Relaxed surfaces of PdBa2Au (Fm-3m)

Miller indices refer to the conventional cell with roughly a = 8.0 Å. A slab's termination, or an adsorbate's site, needn't be the most stable one. Unless it was free, the lattice is the bulk crystal's, which may come from another functional.

A (100) slab with Ba6Pd2 beyond the crystal's formula (Au4Ba14Pd6), relaxed in r2SCAN:
24
Lattice="5.5516 0 0 0 11.1032 0 0 0 27.5767" pbc="T T F"
Ba 2.776 0 7.96
Ba 0 3.182 8.218
Ba 0 7.921 8.218
Au 0 0 9.678
Pd 2.776 2.608 9.884
Pd 2.776 8.495 9.884
Ba 2.776 5.552 11.553
Ba 2.776 0 11.847
Ba 0 2.672 11.936
Ba 0 8.431 11.936
Pd 0 0 13.788
Au 2.776 2.902 13.788
Pd 0 5.552 13.788
Au 2.776 8.202 13.788
Ba 0 2.672 15.641
Ba 0 8.431 15.641
Ba 2.776 0 15.73
Ba 2.776 5.552 16.024
Pd 2.776 2.608 17.693
Pd 2.776 8.495 17.693
Au 0 0 17.899
Ba 0 3.182 19.359
Ba 0 7.921 19.359
Ba 2.776 0 19.616

A (100) slab with Au2Ba4 beyond the crystal's formula (Au8Ba16Pd6), relaxed in r2SCAN:
30
Lattice="5.5516 0 0 0 11.1032 0 0 0 31.5022" pbc="T T F"
Ba 2.776 5.3 8.083
Ba 0 8.872 8.177
Pd 0 6.201 9.725
Au 2.776 8.084 9.848
Au 2.776 2.776 10.09
Ba 0 2.951 11.669
Ba 2.776 10.989 11.686
Ba 2.776 5.603 11.967
Ba 0 8.238 12.055
Au 0 0.128 13.59
Pd 2.776 2.702 13.664
Au 0 5.486 13.902
Pd 2.776 8.333 13.93
Ba 2.776 0.064 15.708
Ba 0 8.399 15.745
Ba 0 2.712 15.794
Ba 2.776 5.48 15.757
Pd 0 5.546 17.572
Au 2.776 8.393 17.601
Pd 0 0.074 17.839
Au 2.776 2.647 17.913
Ba 2.776 5.641 19.447
Ba 0 8.276 19.535
Ba 0 2.89 19.817
Ba 2.776 10.928 19.833
Au 0 0 21.412
Au 0 5.795 21.654
Pd 2.776 7.678 21.777
Ba 2.776 5.007 23.325
Ba 0 8.579 23.419

A (100) slab with Au2Ba4 beyond the crystal's formula (Au8Ba16Pd6), relaxed in r2SCAN:
30
Lattice="5.5516 0 0 0 11.1032 0 0 0 31.5022" pbc="T T F"
Au 0 5.552 8.141
Ba 2.776 5.552 9.842
Ba 0 2.82 9.929
Ba 0 8.283 9.929
Ba 2.776 0 9.963
Pd 0 0 11.667
Au 2.776 2.808 11.714
Au 2.776 8.295 11.714
Pd 0 5.552 11.808
Ba 2.776 0 13.783
Ba 0 2.784 13.788
Ba 2.776 5.552 13.773
Ba 0 8.319 13.788
Au 0 0 15.721
Pd 2.776 2.776 15.751
Au 0 5.552 15.782
Pd 2.776 8.327 15.751
Ba 2.776 0 17.729
Ba 0 2.767 17.714
Ba 2.776 5.552 17.719
Ba 0 8.336 17.714
Pd 0 0 19.694
Au 2.776 2.744 19.788
Pd 0 5.552 19.835
Au 2.776 8.359 19.788
Ba 2.776 5.552 21.539
Ba 0 2.731 21.573
Ba 0 8.372 21.573
Ba 2.776 0 21.66
Au 0 0 23.362

A (100) slab with Au2Ba6 beyond the crystal's formula (Au6Ba14Pd4), relaxed in r2SCAN:
24
Lattice="7.8511 0 0 0 7.8511 0 0 0 27.5767" pbc="T T F"
Ba 1.631 2.515 7.926
Ba 6.44 5.557 7.926
Ba 5.465 1.539 8.207
Au 7.729 0.269 9.86
Pd 7.405 3.479 9.899
Au 4.195 3.804 9.86
Ba 1.918 5.843 11.075
Ba 1.954 1.983 11.883
Ba 5.909 5.88 11.883
Ba 5.889 1.964 12.298
Pd 0 0 13.788
Au 3.926 0 13.788
Au 0 3.926 13.788
Pd 3.926 3.926 13.788
Ba 1.962 5.888 15.279
Ba 1.943 1.972 15.694
Ba 5.897 5.868 15.694
Ba 5.934 2.008 16.502
Au 3.656 4.047 17.716
Pd 0.446 4.372 17.678
Au 0.122 7.582 17.716
Ba 2.386 6.312 19.37
Ba 1.411 2.294 19.65
Ba 6.22 5.337 19.65
